Relaxed surfaces of CaAlSi4N7 (P63mc)

Miller indices refer to the conventional cell with roughly a = 5.7 Å, c = 9.2 Å. A slab's termination, or an adsorbate's site, needn't be the most stable one. Unless it was free, the lattice is the bulk crystal's, which may come from another functional.

A (0001) slab (4 Al, 4 Ca, 28 N and 16 Si atoms), relaxed in r2SCAN with the first 26 atoms held:
52
Lattice="5.7294 0 0 -2.8647 4.9618 0 0 0 32.9805" pbc="T T F"
Si 0 0 12.163
N 1.407 0.812 12.682
N 4.323 0.812 12.682
Ca 0 3.308 12.692
N 2.865 3.338 12.682
Si 1.495 0.863 14.393
Si 4.234 0.863 14.393
Si 2.865 3.235 14.393
N 0 0 15.011
N 2.865 0.018 14.976
N 1.448 2.472 14.976
N 4.281 2.472 14.976
Al 0 3.308 16.165
Si 0 0 16.816
N 0 1.624 17.335
Ca 2.865 1.654 17.345
N -1.458 4.15 17.335
N 1.458 4.15 17.335
Si 0 1.726 19.046
Si -1.37 4.099 19.046
Si 1.37 4.099 19.046
N -1.417 2.49 19.629
N 1.417 2.49 19.629
N 0 4.944 19.629
N 0 0 19.664
Al 2.865 1.654 20.818
Si 0 0 7.743
N -0.458 1.552 8.048
N 1.75 3.789 8.048
N -1.291 4.583 8.048
Ca 2.865 1.654 8.229
Si -0.109 1.724 9.711
Si 1.426 4.005 9.711
Si -1.317 4.194 9.711
N 1.355 2.403 10.327
N -1.461 2.587 10.327
N 0.106 4.934 10.327
N 0 0 10.397
Al 2.865 1.654 11.479
Si 0 0 21.489
Ca 0 3.308 21.703
N 1.419 0.821 21.999
N 4.309 0.819 21.999
N 2.866 3.322 21.999
Si 1.44 0.832 23.727
Si 4.289 0.831 23.727
Si 2.865 3.299 23.727
N 0 0 24.276
N 2.864 0.048 24.301
N 1.474 2.457 24.301
N 4.255 2.456 24.301
Al 0 3.308 24.795

A (11-20) slab (8 Al, 8 Ca, 56 N and 32 Si atoms), relaxed in r2SCAN:
104
Lattice="9.306 0 0 0 9.9236 0 0 0 26.5304" pbc="T T F"
N 2.504 2.652 7.662
N 9.303 4.323 7.714
N 4.65 5.601 7.714
N 7.157 7.271 7.662
Si 1.601 4.052 7.789
Si 6.254 5.872 7.789
Si 1.856 1.725 8.911
Ca 4.492 3.524 8.93
Ca 9.145 6.399 8.93
Si 6.509 8.198 8.911
N 2.417 0.049 8.951
N 0.103 1.645 8.969
N 6.967 4.869 9.048
N 2.314 5.055 9.048
N 4.756 8.279 8.969
N 7.07 9.875 8.951
Al 8.366 3.448 9.117
Al 3.713 6.476 9.117
Si 8.716 0.176 9.185
Si 4.063 9.747 9.185
N 4.744 0.992 10.136
N 0.091 8.931 10.136
Si 6.444 0.859 10.317
Si 1.791 9.064 10.317
N 7.089 2.449 10.375
N 2.342 2.526 10.417
Si 1.786 4.133 10.408
Si 6.439 5.791 10.408
N 6.995 7.398 10.417
N 2.436 7.475 10.375
N 0.082 4.116 10.605
N 4.735 5.807 10.605
N 2.289 0.041 11.727
N 6.942 9.882 11.727
Al 3.511 1.705 11.779
Si 6.458 3.199 11.792
Si 1.805 6.724 11.792
Al 8.164 8.219 11.779
Ca 0.181 1.795 11.9
N 4.743 3.323 11.851
N 7.052 4.935 11.907
N 2.399 4.988 11.907
N 0.09 6.601 11.851
Ca 4.834 8.128 11.9
Si 4.197 4.933 11.953
Si 8.85 4.991 11.953
Si 6.422 0.808 13.104
Si 1.769 9.115 13.104
N 4.7 0.753 13.151
N 7.029 2.411 13.206
N 2.376 7.513 13.206
N 0.047 9.171 13.151
N 2.376 2.551 13.324
N 7.029 7.372 13.324
N 0.047 4.209 13.379
Si 1.769 4.154 13.427
N 4.7 5.715 13.379
Si 6.422 5.77 13.427
N 2.399 0.026 14.623
Si 8.85 0.029 14.577
Ca 4.834 3.166 14.63
Ca 0.181 6.757 14.63
Si 4.197 9.895 14.577
N 7.052 9.897 14.623
N 0.09 1.639 14.679
Si 1.805 1.762 14.739
Si 6.458 8.161 14.739
N 4.743 8.285 14.679
Al 8.164 3.257 14.751
N 6.942 4.921 14.803
N 2.289 5.003 14.803
Al 3.511 6.667 14.751
N 4.735 0.845 15.925
N 0.082 9.078 15.925
Si 6.439 0.829 16.123
N 6.995 2.436 16.114
N 2.342 7.488 16.114
Si 1.786 9.095 16.123
N 2.436 2.513 16.155
Si 1.791 4.102 16.213
Si 6.444 5.821 16.213
N 7.089 7.411 16.155
N 0.091 3.969 16.394
N 4.744 5.954 16.394
Si 4.063 4.786 17.345
Si 8.716 5.138 17.345
Al 3.713 1.514 17.413
Al 8.366 8.41 17.413
N 2.314 0.093 17.482
N 6.967 9.831 17.482
Ca 9.145 1.438 17.6
Si 6.509 3.236 17.619
N 4.756 3.317 17.561
N 7.07 4.913 17.579
N 2.417 5.011 17.579
N 0.103 6.607 17.561
Si 1.856 6.687 17.619
Ca 4.492 8.486 17.6
Si 6.254 0.91 18.741
Si 1.601 9.014 18.741
N 4.65 0.639 18.816
N 9.303 9.284 18.816
N 7.157 2.31 18.869
N 2.504 7.614 18.869

A (10-11) slab (6 Al, 6 Ca, 42 N and 24 Si atoms), relaxed in r2SCAN with the first 26 atoms held:
78
Lattice="5.7294 0 0 2.8647 10.5461 0 0 0 27.7717" pbc="T T F"
Al 5.729 5.678 11.928
Si 5.729 8.965 11.888
N 1.458 1.445 12.466
N 4.271 1.445 12.466
Al 5.729 0.016 12.658
N 5.729 3.843 12.844
N 2.865 3.883 12.845
N 4.313 9.12 12.836
N 7.146 9.12 12.836
N 4.271 6.315 13.222
N 7.188 6.315 13.222
Si 1.37 2.931 13.316
Si 4.36 2.931 13.316
Si 2.865 5.475 13.694
Si 4.36 7.849 13.982
Si 7.099 7.849 13.982
Ca 2.865 0.28 14.673
N 5.729 0.257 14.694
N 1.417 2.688 15.01
N 4.313 2.688 15.01
N 2.865 7.988 15.034
N 5.729 7.966 15.002
Si 5.729 1.814 15.409
N 2.865 5.169 15.371
Ca 5.729 5.164 15.403
Si 2.865 9.581 15.883
Si 5.729 2.274 8.107
N 1.316 3.504 8.19
N 4.413 3.504 8.19
Al 2.865 7.751 8.218
N 2.865 5.958 8.365
N 1.339 1.078 8.494
N 4.39 1.078 8.494
Al 2.865 2.333 8.542
N 5.729 6.121 8.497
Si 1.388 5.101 8.81
Si 4.342 5.101 8.81
N 4.327 8.62 8.818
N 7.132 8.62 8.818
Si 5.729 7.685 9.251
Si 4.199 10.251 9.492
Si 7.26 10.251 9.492
N 2.865 2.607 10.429
N 1.441 5.015 10.609
N 4.289 5.015 10.609
N 2.865 10.233 10.593
N 5.729 10.318 10.604
Ca 5.729 2.722 10.666
Si 2.865 4.192 11.009
N 5.729 7.517 10.991
Ca 2.865 7.468 11.171
Si 2.865 1.331 11.492
Al 2.865 3.368 16.272
Si 2.865 6.635 16.276
Al 5.729 8.195 16.838
N 4.29 9.653 16.833
N 7.169 9.653 16.833
N 4.296 6.84 17.239
N 7.163 6.84 17.239
N 2.865 1.522 17.444
N 5.729 1.55 17.377
N 1.437 4.012 17.501
N 4.293 4.012 17.501
Si 1.503 0.537 17.824
Si 4.226 0.537 17.824
Si 5.729 3.279 18.07
Si 4.236 5.522 18.36
Si 7.223 5.522 18.36
Ca 2.865 8.501 18.962
N 5.729 5.358 19.363
N 2.865 5.619 19.35
N 4.307 10.505 19.424
N 7.151 10.505 19.424
Ca 2.865 3.128 19.497
N 5.729 3.77 19.779
Si 5.729 9.735 19.763
N 5.729 8.074 19.945
Si 5.729 6.63 20.83

A (10-10) slab (6 Al, 6 Ca, 42 N and 24 Si atoms), relaxed in r2SCAN:
78
Lattice="5.7294 0 0 0 9.306 0 0 0 29.9233" pbc="T T F"
N 0.958 6.883 7.633
N 0.026 2.419 8
Ca 5.526 4.738 8.18
N 3.071 4.85 8.236
Si 2.336 6.327 8.266
Al 0.164 8.262 8.651
N 4.311 0.028 8.91
N 1.521 0.143 9.036
Si 4.599 1.733 9.117
Si 1.17 1.806 9.179
N 2.877 2.432 9.814
Si 2.915 8.906 9.83
Si 2.887 4.227 9.852
N 2.789 7.096 9.928
N 5.63 7.132 10.135
N 5.705 1.983 10.445
N 1.402 4.737 10.578
N 4.244 4.717 10.772
Si 1.313 6.437 10.834
Si 4.264 6.432 10.855
N 2.96 0.115 11.483
Si 2.895 1.822 11.665
Al 5.707 3.467 11.69
Ca 5.685 0.055 11.821
N 1.39 6.988 12.448
N 1.533 2.442 12.529
N 4.246 6.956 12.486
N 4.229 2.438 12.564
Si 5.699 6.409 13.224
N 0 4.705 13.343
Ca 2.896 4.686 13.294
Al 2.862 8.168 13.285
N 1.396 0.063 14.101
N 4.33 0.058 14.117
Si 1.523 1.785 14.104
Si 4.224 1.777 14.125
N 2.858 6.962 14.907
N 5.718 7.04 14.948
N 2.871 2.309 15.016
N 0.011 2.387 14.975
Si 0.001 4.192 14.972
Si 5.728 8.845 14.952
N 1.399 4.711 15.807
N 4.333 4.716 15.822
Si 1.506 6.43 15.798
Si 4.207 6.438 15.819
Ca 2.834 0.033 16.629
N 0 0.052 16.581
Al 2.867 3.515 16.639
Si 0.031 1.756 16.7
N 1.483 2.303 17.437
N 1.5 7.091 17.36
N 4.196 7.095 17.394
N 4.339 2.335 17.475
Ca 0.045 4.708 18.103
Al 0.022 8.119 18.234
Si 2.835 6.475 18.259
N 2.769 4.768 18.44
Si 1.465 1.779 19.069
Si 4.417 1.784 19.089
N 1.486 0.064 19.151
N 4.327 0.084 19.345
N 0.024 6.636 19.478
N 0.099 2.479 19.788
N 2.94 2.443 19.995
Si 2.814 4.253 20.094
N 2.852 7.085 20.109
Si 2.842 8.88 20.071
Si 4.559 6.459 20.744
Si 1.13 6.386 20.807
N 4.208 4.796 20.887
N 1.419 4.681 21.013
Al 5.566 3.609 21.272
Ca 0.203 0.085 21.744
N 2.658 0.197 21.687
Si 3.394 1.674 21.657
N 5.703 7.072 21.924
N 4.771 2.23 22.29
